Relaxed structures from a DFT study of these cases:
- Al on In's site with added H near the interface of amorphous Al2O3 on amorphous In3GaZn2O8
- Al on In's site near the interface of amorphous Al2O3 on amorphous In3GaZn2O8

They can include metastable forms and reference structures, such as a clean host or a free molecule. Learned potentials proposed many of the starting structures, and made any amorphous part.

A periodic cell (Al53Ga10In29O158Zn20, charge +1, net moment 1 μB), relaxed in HSE06:
270
Lattice="11 0 0 0 11 0 0 0 26.1985" pbc="T T T"
O 7.527 9.467 0.245
O 0.314 10.06 0.209
In 8.235 3.525 0.39
O 5.519 7.183 0.604
In 2.573 3.754 0.659
Zn 6.909 0.227 0.789
Zn 3.579 0.339 0.763
O 9.236 5.166 1.024
Ga 5.731 5.302 1.04
O 5.981 3.199 1.135
In 3.457 7.47 1.098
O 1.306 7.715 1.138
In 9.378 9.098 1.065
O 3.86 5.225 1.42
In 0.094 6.012 1.407
Zn 0.055 2.412 1.613
O 9.182 2.256 1.696
O 3.262 9.675 1.748
O 3.294 2.031 1.922
Zn 1.323 9.711 1.955
O 1.05 3.968 2.281
O 5.856 0.132 2.43
O 9.477 7.492 2.385
O 0.866 0.79 2.577
O 8.864 10.494 2.579
O 6.526 5.671 2.745
Zn 8.468 5.736 2.718
In 5.349 2.131 2.765
O 3.92 7.271 3.16
Zn 4.107 5.171 3.417
Ga 10.328 0.084 3.508
Ga 2.345 1.532 3.482
Zn 8.879 2.721 3.521
O 0.581 6.499 3.609
In 4.255 9.449 3.578
O 0.262 9.443 3.656
O 7.16 1.977 3.933
O 9.445 4.501 4.022
Ga 10.222 7.739 4.088
In 7.261 10.712 4.131
O 4.715 3.503 4.189
O 6.128 8.949 4.212
O 3.526 0.345 4.302
In 0.647 4.437 4.321
Zn 2.319 7.1 4.301
O 10.039 1.492 4.601
In 6.408 6.912 4.552
O 2.664 5.262 4.846
O 1.774 2.568 4.902
O 8.535 7.146 4.96
O 2.921 8.703 5.244
Zn 1.166 9.495 5.436
In 6.314 2.901 5.593
O 8.835 10.198 5.569
O 6.855 5.012 5.664
O 10.823 8.101 5.891
Zn 4.361 0.496 6.041
O 6.382 0.514 5.99
In 8.958 5.007 6.043
In 3.136 3.846 6.194
O 0.096 4.886 6.298
O 5.163 6.949 6.254
In 9.149 1.078 6.462
Zn 1.165 1.576 6.541
O 4.543 2.376 6.62
O 8.103 2.978 6.742
In 8.858 8.412 6.746
O 1.148 10.652 6.94
Zn 0.359 6.6 7.081
In 3.881 8.261 7.106
Zn 5.855 5.48 7.285
O 10.586 2.107 7.449
O 9.314 6.465 7.63
O 4.369 10.276 7.608
O 2.148 2.807 7.772
O 1.753 7.782 7.908
O 7.198 8.769 7.91
In 6.475 10.777 7.99
O 4.184 4.685 8.058
Ga 0.928 9.49 8.321
O 8.38 0.6 8.391
In 4.035 2.509 8.7
In 7.774 2.813 8.815
O 6.824 4.874 8.926
O 5.983 1.709 8.961
O 10.198 9.222 8.959
In 0.391 3.035 9.065
O 4.412 7.978 9.173
Zn 8.62 5.704 9.257
O 9.448 3.939 9.674
In 6.57 8.098 9.749
Zn 2.213 7.509 9.841
O 1.899 9.625 9.913
In 4.038 10.031 9.873
O 3.399 0.99 9.957
In 4.773 5.245 9.994
In 9.344 0.138 10.154
O 10.991 1.308 10.246
O 6.148 10.098 10.236
O 1.748 3.844 10.416
O 8.47 7.251 10.52
Ga 10.112 8.146 10.528
Zn 1.644 0.502 10.633
O 4.587 3.294 10.731
O 0.46 6.945 10.7
Zn 5.963 1.591 10.932
O 8.019 1.778 10.858
O 3.161 6.311 11.035
O 5.95 6.561 11.101
Ga 2.959 2.954 11.587
O 9.785 9.643 11.624
In 9.091 3.275 11.707
In 1.327 5.367 11.862
O 3.931 9.461 12.067
O 2.208 1.425 12.291
Zn 7.657 6.6 12.288
In 4.463 7.374 12.332
O 10.838 3.731 12.524
O 5.566 1.05 12.712
O 7.938 4.714 12.678
Zn 5.73 10.152 12.848
O 2.834 4.221 12.913
O 6.263 8.235 13.121
O 10.273 0.858 13.369
Ga 10.326 9.942 13.389
Ga 0.995 1.506 13.622
O 0.616 8.604 13.742
In 2.599 9.449 13.671
O 8.261 7.674 13.845
O 0.618 5.784 13.85
O 3.341 7.467 13.999
Ga 5.984 1.987 14.194
O 5.699 3.804 14.216
Al 10.909 4.229 14.198
Al 7.534 4.201 14.326
O 7.818 2.388 14.378
Zn 3.872 4.413 14.43
O 1.547 10.995 14.555
O 0.887 2.892 14.798
Al 6.935 8.466 14.83
O 6.405 10.184 14.79
Al 0.664 7.188 14.85
O 9.399 10.025 14.96
O 9.412 4.477 15.1
In 9.185 1.104 15.319
O 7.229 5.581 15.461
O 3.101 9.332 15.744
O 10.125 7.268 15.787
O 5.297 1.513 15.898
O 4.03 5.754 15.929
Al 3.593 7.582 15.851
O 5.638 7.657 15.915
Al 8.906 5.979 15.986
O 1.851 6.825 16.097
O 3.012 3.509 16.281
Al 9.703 8.946 16.301
Al 1.864 10.489 16.286
Al 6.167 10.992 16.321
Al 5.731 5.83 16.443
O 7.968 8.452 16.515
Al 1.222 2.637 16.58
Al 2.33 5.184 16.696
O 7.81 0.422 16.824
O 10.387 2.075 16.751
O 2.045 1.12 16.885
O 0.291 9.676 16.905
Al 4.543 2.815 16.95
O 0.626 4.333 17.012
O 5.7 4.15 17.259
Al 9.776 3.628 17.398
O 5.479 9.811 17.429
Al 6.504 8.248 17.517
O 8.883 5.203 17.582
O 8.042 2.911 17.819
O 3.807 7.72 17.848
O 6.576 6.405 17.989
Al 7.245 4.465 18.125
O 2.571 10.237 18.197
Al 4.055 9.373 18.346
Al 7.889 1.262 18.369
O 4.188 1.986 18.437
O 2.502 5.315 18.442
Al 2.516 1.115 18.715
Al 0.804 9.622 18.651
O 1.415 2.594 18.75
Al 2.671 6.962 18.97
Al 1.078 4.389 19.112
O 6.448 0.626 19.172
O 10.202 3.521 19.185
O 1.298 8.013 19.164
O 10.117 9.114 19.25
O 6.808 8.544 19.255
O 9.31 0.908 19.365
O 0.779 0.226 19.522
Al 10.869 1.866 19.511
O 0.018 5.78 19.459
Al 7.182 6.815 19.723
O 7.47 4.768 19.877
Al 10.632 7.464 19.917
Al 5.045 1.555 19.972
Al 9.407 5.068 19.952
O 8.896 6.834 20.039
O 4.494 9.368 20.131
Al 6.342 10.008 20.29
Al 9.444 10.373 20.253
O 3.312 0.897 20.4
O 3.401 6.79 20.556
O 1.814 4.323 20.899
O 5.894 6.41 20.889
O 5.874 2.855 20.968
O 7.938 10.238 21.059
O 0.435 1.92 21.241
Al 6.093 4.654 21.337
Al 4.79 7.786 21.307
Al 0.931 0.207 21.445
O 5.527 0.386 21.379
O 2.045 9.837 21.536
Al 3.759 10.497 21.478
O 9.804 4.656 21.628
O 0.111 7.458 21.627
Al 2.907 5.513 21.657
O 10.387 10.424 21.715
O 6.13 8.82 21.951
Al 1.335 3.111 22.09
O 4.321 4.588 22.222
Al 6.474 1.697 22.306
Al 1.659 8.175 22.391
Al 0.064 5.778 22.521
O 3.581 8.289 22.582
Al 7.514 9.603 22.648
O 8.131 2.314 22.691
O 7.142 4.868 22.836
O 1.838 6.321 22.799
O 2.719 2.429 23.015
Al 8.787 4.125 22.981
O 0.595 4.061 23.329
O 3.938 10.929 23.284
O 0.974 0.433 23.412
Al 10.411 10.016 23.414
O 6.982 0.102 23.55
Al 4.103 3.404 23.523
O 8.935 8.921 23.455
O 5.543 2.389 23.688
O 9.758 5.903 23.752
Al 2.604 0.864 23.869
O 0.703 8.827 23.856
O 4.959 6.457 24.074
Al 6.503 5.779 24.235
Al 4.091 7.92 24.213
Al 8.52 1.531 24.256
Al 5.368 10.818 24.333
Al 9.195 7.4 24.402
O 9.795 0.33 24.553
O 9.314 3.366 24.599
O 7.501 7.137 24.827
O 5.334 9.115 24.804
Al 0.051 3.825 24.965
O 3.978 3.388 25.305
O 2.768 8.052 25.348
Al 0.492 0.591 25.352
O 2.309 0.594 25.541
O 7.427 1.797 25.641
Al 5.654 2.58 25.589
O 6.566 4.64 25.587
Al 0.969 8.412 25.618
O 5.155 0.761 25.826
O 10.214 7.78 25.78
Al 6.492 8.224 25.81
O 0.422 2.307 25.851
O 0.998 4.917 25.978

A periodic cell (Al53Ga10In29O158Zn20), relaxed in HSE06:
270
Lattice="11 0 0 0 11 0 0 0 26.1985" pbc="T T T"
O 7.543 9.467 0.237
O 0.335 10.063 0.198
In 8.254 3.523 0.386
O 5.536 7.188 0.608
In 2.59 3.747 0.654
Zn 6.926 0.227 0.786
Zn 3.598 0.335 0.755
O 9.249 5.162 1.035
Ga 5.748 5.305 1.043
O 5.997 3.192 1.127
In 3.465 7.463 1.09
O 1.31 7.709 1.127
In 9.385 9.084 1.073
O 3.877 5.218 1.416
In 0.109 6.001 1.412
Zn 0.063 2.402 1.609
O 9.189 2.255 1.705
O 3.27 9.671 1.742
O 3.303 2.023 1.917
Zn 1.331 9.707 1.952
O 1.057 3.963 2.271
O 5.872 0.123 2.422
O 9.471 7.482 2.398
O 0.87 0.786 2.583
O 8.871 10.482 2.588
Zn 8.478 5.713 2.737
In 5.372 2.121 2.763
O 6.535 5.667 2.752
O 3.906 7.259 3.148
Zn 4.127 5.158 3.425
Ga 10.337 0.073 3.517
Ga 2.36 1.527 3.485
Zn 8.883 2.69 3.542
O 0.576 6.482 3.605
O 0.263 9.427 3.65
In 4.256 9.428 3.579
O 7.166 1.949 3.956
O 9.443 4.474 4.041
Ga 10.21 7.718 4.108
O 4.74 3.488 4.175
O 6.131 8.927 4.205
In 7.265 10.69 4.159
O 3.533 0.329 4.296
In 0.65 4.419 4.315
Zn 2.317 7.078 4.301
O 10.027 1.456 4.633
In 6.435 6.894 4.587
O 2.671 5.242 4.844
O 1.769 2.558 4.9
O 8.545 7.124 4.995
O 2.924 8.684 5.234
Zn 1.169 9.474 5.422
In 6.304 2.873 5.618
O 8.818 10.162 5.615
O 6.862 4.983 5.687
O 10.83 8.074 5.895
O 6.367 0.491 6.01
Zn 4.345 0.484 6.051
In 8.961 4.951 6.083
In 3.096 3.86 6.248
O 0.111 4.854 6.292
O 5.148 6.908 6.251
In 9.133 1.037 6.512
Zn 1.143 1.575 6.544
O 4.511 2.372 6.617
O 8.081 2.935 6.789
In 8.886 8.382 6.827
O 1.128 10.641 6.914
Zn 0.357 6.562 7.089
In 3.876 8.234 7.105
Zn 5.845 5.449 7.309
O 10.57 2.091 7.466
O 4.344 10.252 7.601
O 9.323 6.39 7.673
O 2.117 2.786 7.788
O 1.758 7.75 7.879
O 7.166 8.715 7.922
In 6.455 10.733 8.012
O 4.159 4.673 8.078
Ga 0.907 9.456 8.275
O 8.363 0.549 8.448
In 4.003 2.475 8.708
O 10.163 9.116 8.834
In 7.752 2.772 8.888
O 6.795 4.829 8.944
O 5.953 1.67 8.967
In 0.33 2.985 9.126
O 4.375 7.96 9.172
Zn 8.616 5.596 9.318
O 9.403 3.832 9.768
Zn 2.199 7.481 9.82
In 6.529 8.052 9.771
O 1.841 9.594 9.875
In 3.991 10.001 9.877
O 3.344 0.956 9.956
In 4.758 5.199 10.037
O 6.106 10.067 10.222
In 9.237 0.117 10.271
O 10.922 1.233 10.278
O 1.713 3.806 10.418
Ga 10.075 8.073 10.4
O 8.435 7.194 10.495
Zn 1.59 0.437 10.643
O 4.55 3.239 10.726
O 0.449 6.927 10.673
Zn 5.899 1.545 10.946
O 7.942 1.721 10.937
O 3.132 6.299 11.033
O 5.916 6.532 11.127
Ga 2.906 2.905 11.582
O 9.732 9.519 11.588
In 1.313 5.375 11.892
In 9.126 3.063 11.952
O 3.783 9.456 12.048
O 2.106 1.398 12.282
Zn 7.668 6.618 12.334
In 4.392 7.371 12.357
O 10.779 4.034 12.52
O 5.446 1.038 12.729
O 7.936 4.701 12.716
O 2.861 4.216 12.853
Zn 5.578 10.131 12.907
O 6.115 8.236 13.117
O 10.027 1.464 13.296
Ga 9.808 9.041 13.398
Ga 0.848 1.474 13.586
In 2.407 9.42 13.622
O 0.529 8.402 13.748
O 8.474 7.795 13.763
O 3.233 7.475 14.016
O 0.839 5.705 14.05
Ga 5.908 2.007 14.175
O 5.607 3.833 14.222
Al 10.964 4.23 14.25
Al 7.398 4.224 14.306
O 7.711 2.447 14.42
Zn 3.772 4.424 14.434
O 1.387 10.979 14.521
Al 6.981 8.45 14.703
O 6.493 10.198 14.741
O 0.978 2.888 14.758
O 9.535 10.081 14.891
Al 0.737 7.13 14.985
In 9.19 1.149 15.226
O 9.534 4.455 15.282
O 7.277 5.639 15.414
O 3.073 9.386 15.687
Al 3.605 7.637 15.84
O 5.306 1.506 15.892
O 4.047 5.795 15.908
O 10.197 7.29 15.908
O 5.668 7.687 15.868
Al 8.95 6.019 16.013
Al 1.835 10.534 16.231
O 3.061 3.534 16.268
O 1.908 6.895 16.259
Al 9.737 9.008 16.293
Al 6.225 10.998 16.268
Al 5.752 5.871 16.408
Al 1.255 2.647 16.534
O 8.004 8.479 16.456
O 10.427 2.087 16.706
Al 2.39 5.207 16.713
O 7.868 0.43 16.781
O 2.097 1.143 16.85
Al 4.586 2.834 16.924
O 0.309 9.731 16.916
O 0.705 4.348 17.019
O 5.738 4.182 17.212
Al 9.798 3.672 17.274
O 5.511 9.845 17.386
Al 6.536 8.283 17.458
O 8.893 5.246 17.619
O 8.063 2.934 17.765
O 3.867 7.766 17.839
O 6.594 6.441 17.953
Al 7.268 4.48 18.104
O 2.607 10.273 18.201
Al 7.933 1.286 18.319
Al 4.096 9.418 18.327
O 4.231 2.024 18.421
O 2.567 5.322 18.459
Al 0.843 9.649 18.643
Al 2.561 1.141 18.686
O 1.454 2.599 18.744
Al 2.704 6.992 18.931
O 6.491 0.656 19.145
O 10.23 3.544 19.114
Al 1.1 4.402 19.061
O 1.333 8.042 19.159
O 6.839 8.58 19.211
O 10.146 9.134 19.236
O 9.336 0.934 19.341
O 0.055 5.804 19.432
O 0.794 0.241 19.52
Al 10.894 1.895 19.473
Al 7.204 6.848 19.682
Al 5.087 1.586 19.948
O 7.472 4.785 19.855
Al 9.434 5.084 19.88
Al 10.658 7.484 19.889
O 8.918 6.852 20.007
O 4.531 9.404 20.116
Al 9.479 10.401 20.23
Al 6.38 10.038 20.256
O 3.352 0.93 20.378
O 3.423 6.826 20.533
O 1.827 4.343 20.881
O 5.922 6.445 20.864
O 5.899 2.883 20.957
O 7.97 10.254 21.038
O 0.447 1.941 21.222
Al 6.125 4.685 21.308
Al 4.811 7.816 21.282
Al 0.95 0.229 21.422
O 5.566 0.415 21.358
O 2.079 9.868 21.53
Al 3.792 10.537 21.452
O 9.817 4.676 21.58
Al 2.926 5.535 21.619
O 0.13 7.483 21.605
O 10.41 10.441 21.703
O 6.152 8.844 21.937
Al 1.351 3.132 22.067
O 4.341 4.616 22.202
Al 6.496 1.728 22.289
Al 1.683 8.191 22.368
Al 0.078 5.794 22.476
O 3.603 8.29 22.575
Al 7.54 9.623 22.623
O 8.155 2.332 22.678
O 7.162 4.886 22.822
O 1.853 6.332 22.77
O 2.737 2.451 23.001
Al 8.818 4.152 22.955
O 0.597 4.07 23.309
O 3.968 10.953 23.264
O 0.996 0.45 23.404
O 8.954 8.934 23.438
Al 10.432 10.027 23.397
O 7.006 0.114 23.539
Al 4.124 3.43 23.504
O 5.566 2.414 23.675
O 9.768 5.919 23.712
O 0.723 8.837 23.843
Al 2.628 0.882 23.853
O 4.975 6.454 24.094
Al 8.538 1.543 24.24
Al 6.523 5.78 24.23
Al 4.104 7.918 24.205
Al 5.392 10.82 24.318
Al 9.208 7.412 24.38
O 9.815 0.34 24.537
O 9.33 3.385 24.588
O 7.518 7.144 24.818
O 5.346 9.118 24.797
Al 0.071 3.824 24.95
Al 0.515 0.593 25.336
O 3.995 3.395 25.292
O 2.78 8.05 25.341
O 2.334 0.604 25.527
O 7.448 1.802 25.629
Al 5.67 2.584 25.578
O 6.588 4.648 25.589
Al 0.979 8.415 25.607
O 5.175 0.765 25.812
O 0.434 2.307 25.844
O 10.22 7.787 25.766
Al 6.504 8.225 25.803
O 1.014 4.913 25.969

A periodic cell (Al53Ga10In29O158Zn20), relaxed in HSE06:
270
Lattice="11 0 0 0 11 0 0 0 26.1985" pbc="T T T"
O 7.531 9.465 0.243
O 0.316 10.063 0.21
In 8.247 3.527 0.38
O 5.531 7.192 0.619
In 2.582 3.754 0.659
Zn 6.903 0.223 0.779
Zn 3.576 0.34 0.756
O 9.244 5.164 1.038
Ga 5.743 5.309 1.04
O 5.985 3.2 1.13
In 3.461 7.473 1.095
O 1.304 7.715 1.133
In 9.379 9.088 1.067
O 3.87 5.226 1.423
In 0.103 6.006 1.409
Zn 0.062 2.405 1.612
O 9.187 2.262 1.701
O 3.266 9.677 1.751
O 3.301 2.026 1.929
Zn 1.326 9.705 1.957
O 1.057 3.965 2.281
O 5.872 0.129 2.433
O 9.485 7.487 2.398
O 0.874 0.788 2.588
O 8.88 10.48 2.594
Zn 8.481 5.721 2.738
In 5.366 2.128 2.765
O 6.536 5.67 2.752
O 3.911 7.271 3.157
Zn 4.123 5.166 3.423
Ga 10.343 0.071 3.523
Ga 2.359 1.525 3.495
Zn 8.889 2.707 3.533
O 0.59 6.491 3.614
In 4.258 9.437 3.587
O 0.281 9.434 3.673
O 7.169 1.964 3.946
O 9.456 4.487 4.042
Ga 10.232 7.73 4.104
In 7.275 10.701 4.148
O 4.737 3.498 4.187
O 6.137 8.939 4.212
O 3.537 0.333 4.314
In 0.66 4.428 4.328
Zn 2.326 7.089 4.317
O 10.04 1.474 4.618
In 6.433 6.903 4.571
O 1.783 2.559 4.918
O 2.68 5.248 4.853
O 8.552 7.137 4.981
O 2.931 8.69 5.262
Zn 1.178 9.482 5.464
In 6.324 2.891 5.607
O 8.845 10.178 5.597
O 6.878 5 5.677
O 10.836 8.084 5.908
O 6.401 0.495 6.011
Zn 4.382 0.48 6.056
In 8.977 4.978 6.079
In 3.137 3.849 6.229
O 0.119 4.885 6.303
O 5.17 6.928 6.253
In 9.169 1.06 6.493
Zn 1.175 1.573 6.572
O 4.548 2.367 6.624
O 8.109 2.958 6.761
In 8.88 8.39 6.784
O 1.122 10.644 6.965
Zn 0.371 6.588 7.114
In 3.897 8.24 7.127
Zn 5.879 5.475 7.304
O 10.592 2.145 7.451
O 4.39 10.252 7.609
O 9.332 6.435 7.671
O 2.162 2.794 7.802
O 1.765 7.77 7.93
O 7.221 8.721 7.951
In 6.501 10.74 8.014
O 4.198 4.678 8.063
O 8.406 0.578 8.418
Ga 0.93 9.475 8.351
In 4.058 2.488 8.714
In 7.79 2.803 8.843
O 6.846 4.859 8.928
O 6.006 1.694 8.973
O 10.202 9.189 8.99
In 0.389 3.023 9.105
O 4.439 7.952 9.184
Zn 8.627 5.698 9.325
O 9.444 3.92 9.723
In 6.616 8.069 9.819
O 3.435 0.949 9.949
Zn 2.231 7.497 9.874
O 1.912 9.604 9.93
In 4.062 9.991 9.893
In 4.769 5.244 10.01
In 9.353 0.125 10.204
O 0.026 1.259 10.225
O 6.182 10.089 10.212
O 1.731 3.863 10.441
Zn 1.686 0.485 10.645
O 8.499 7.221 10.627
Ga 10.128 8.132 10.578
O 4.577 3.282 10.726
O 0.48 6.937 10.727
Zn 5.971 1.524 10.938
O 8.034 1.754 10.888
O 3.178 6.311 11.069
O 5.979 6.511 11.109
Ga 2.955 2.982 11.599
O 9.813 9.632 11.673
In 9.053 3.278 11.775
In 1.324 5.382 11.919
O 3.941 9.44 12.055
O 2.217 1.442 12.286
In 4.537 7.368 12.353
Zn 7.705 6.63 12.51
O 10.814 3.751 12.565
O 5.572 0.981 12.713
O 7.899 4.671 12.764
O 2.831 4.23 12.93
Zn 5.776 10.098 12.892
O 6.361 8.241 13.06
O 10.287 0.858 13.386
Ga 10.403 9.952 13.436
Ga 1.008 1.517 13.625
In 2.621 9.413 13.665
O 0.644 8.572 13.76
O 0.61 5.79 13.908
O 3.402 7.463 14.004
Ga 5.975 1.911 14.203
O 5.656 3.709 14.202
Al 10.898 4.234 14.252
O 8.251 7.142 14.343
O 7.811 2.323 14.39
Al 7.479 4.12 14.402
Zn 3.863 4.353 14.463
O 1.541 10.97 14.521
O 0.913 2.894 14.798
Al 6.998 8.348 14.809
O 6.456 10.1 14.816
Al 0.657 7.19 14.929
O 9.4 9.975 14.959
O 9.427 4.448 15.209
In 9.207 1.075 15.343
O 7.144 5.289 15.698
O 3.126 9.342 15.739
Al 8.804 6.145 15.83
Al 3.623 7.581 15.847
O 5.311 1.464 15.921
O 4.014 5.731 15.925
O 5.663 7.607 15.919
O 10.241 7.283 15.978
O 1.903 6.85 16.114
O 3.024 3.488 16.286
Al 1.875 10.491 16.266
Al 6.206 10.944 16.323
Al 9.719 8.933 16.352
Al 5.663 5.791 16.53
Al 1.23 2.641 16.59
O 7.997 8.457 16.602
O 10.396 2.109 16.741
Al 2.346 5.187 16.687
O 7.834 0.414 16.839
O 2.048 1.115 16.866
O 0.306 9.73 16.901
Al 4.542 2.783 16.974
O 0.658 4.363 16.967
Al 9.766 3.751 17.237
O 5.601 4.138 17.41
O 5.493 9.796 17.441
Al 6.512 8.236 17.529
O 8.894 5.312 17.572
O 8.044 2.957 17.73
O 3.82 7.722 17.848
Al 7.268 4.523 18.038
O 6.529 6.421 18.028
O 2.584 10.244 18.202
Al 7.891 1.327 18.343
Al 4.062 9.374 18.344
O 4.167 1.929 18.44
O 2.504 5.323 18.436
Al 0.811 9.644 18.636
Al 2.502 1.109 18.71
O 1.421 2.612 18.71
Al 2.66 6.971 18.953
O 10.212 3.569 19.097
Al 1.059 4.409 19.073
O 6.462 0.666 19.169
O 1.301 8.04 19.159
O 10.12 9.149 19.234
O 6.798 8.551 19.278
O 9.302 0.954 19.353
O 0.781 0.257 19.49
Al 10.855 1.913 19.45
O 0.04 5.814 19.464
Al 7.184 6.816 19.725
O 7.468 4.783 19.842
Al 9.404 5.093 19.867
Al 10.624 7.492 19.899
Al 5.038 1.567 19.97
O 8.898 6.861 20.038
O 4.492 9.389 20.133
Al 9.44 10.412 20.23
Al 6.347 10.031 20.273
O 3.281 0.919 20.429
O 3.405 6.807 20.54
O 1.818 4.33 20.877
O 5.903 6.425 20.908
O 5.868 2.866 20.968
O 7.939 10.262 21.051
O 0.428 1.946 21.2
Al 6.115 4.663 21.301
Al 4.795 7.804 21.292
Al 0.941 0.236 21.397
O 5.522 0.4 21.372
O 2.039 9.849 21.53
Al 3.754 10.51 21.473
O 9.795 4.671 21.574
Al 2.908 5.521 21.63
O 0.1 7.494 21.615
O 10.393 10.457 21.689
O 6.124 8.841 21.964
Al 1.332 3.124 22.064
O 4.319 4.605 22.218
Al 6.473 1.713 22.295
Al 1.655 8.184 22.372
Al 0.049 5.792 22.465
O 3.579 8.289 22.578
Al 7.52 9.618 22.634
O 8.133 2.321 22.68
O 7.144 4.869 22.825
O 1.825 6.326 22.766
Al 8.801 4.142 22.948
O 2.711 2.448 23.015
O 0.575 4.064 23.304
O 3.935 10.938 23.281
O 0.969 0.452 23.401
O 8.946 8.941 23.437
Al 10.425 10.039 23.384
O 6.983 0.112 23.547
Al 4.104 3.419 23.512
O 5.542 2.397 23.685
O 9.752 5.917 23.712
O 0.707 8.842 23.85
Al 2.599 0.878 23.857
O 4.962 6.461 24.106
Al 8.519 1.54 24.243
Al 6.51 5.781 24.223
Al 4.09 7.924 24.206
Al 5.368 10.821 24.323
Al 9.2 7.414 24.375
O 9.796 0.338 24.542
O 9.315 3.381 24.587
O 7.507 7.147 24.811
O 5.328 9.121 24.81
Al 0.057 3.824 24.946
Al 0.49 0.593 25.342
O 3.983 3.394 25.302
O 2.767 8.053 25.347
O 2.308 0.6 25.532
O 7.432 1.802 25.635
Al 5.657 2.582 25.583
O 6.58 4.653 25.59
Al 0.966 8.417 25.609
O 5.158 0.763 25.823
O 0.416 2.308 25.847
O 10.212 7.78 25.768
Al 6.494 8.223 25.801
O 1.002 4.91 25.972
